Relaxed crystal structures

TaO2F (P3121), relaxed in HSE06:
{"group": "P3_121", "cell": {"a": 5.555, "c": 6.724}, "sites": [["Ta", "3a", 0.3696, 0, "1/3"], ["F", "3b", 0.8458, 0, "5/6"], ["O", "6c", 0.6608, 0.1512, 0.5115]]}

TaO2Cl (Cmcm), relaxed in HSE06:
{"group": "Cmcm", "cell": {"a": 3.84, "b": 21.405, "c": 3.838}, "sites": [["Ta", "4c", 0, 0.0633, 0.25], ["Cl", "4c", 0, 0.1699, 0.25], ["O", "4c", 0.5, 0.0611, 0.25], ["O", "4c", 0, 0.9612, 0.25]]}

K2TaNbO6 (Cm), relaxed in HSE06:
{"group": "Cm", "cell": {"a": 5.668, "b": 5.656, "c": 7.996, "beta": 90.14}, "sites": [["Nb", "2a", 0.012, 0, 0.995], ["Ta", "2a", -0.0018, 0, 0.4955], ["K", "2a", 0.495, 0, 0.2501], ["K", "2a", 0.4959, 0, 0.7498], ["O", "4b", 0.2297, 0.2478, 0.0055], ["O", "4b", 0.2345, 0.249, 0.506], ["O", "2a", 0.9833, 0, 0.257], ["O", "2a", 0.9834, 0, 0.7572]]}

RbTaO3 (R3m), relaxed in HSE06:
{"group": "R3m", "cell": {"a": 5.717, "c": 7.02}, "sites": [["Rb", "3a", 0, 0, 0], ["Ta", "3a", 0, 0, 0.5116], ["O", "9b", 0.5021, 0.4979, 0.9892]]}

KNaTa2O6 (R3m), relaxed in HSE06:
{"group": "R3m", "cell": {"a": 5.606, "c": 13.75}, "sites": [["K", "3a", 0, 0, 0], ["Na", "3a", 0, 0, 0.4928], ["Ta", "3a", 0, 0, 0.2481], ["Ta", "3a", 0, 0, 0.7482], ["O", "9b", 0.1659, 0.8341, 0.3372], ["O", "9b", 0.1666, 0.8334, 0.8364]]}
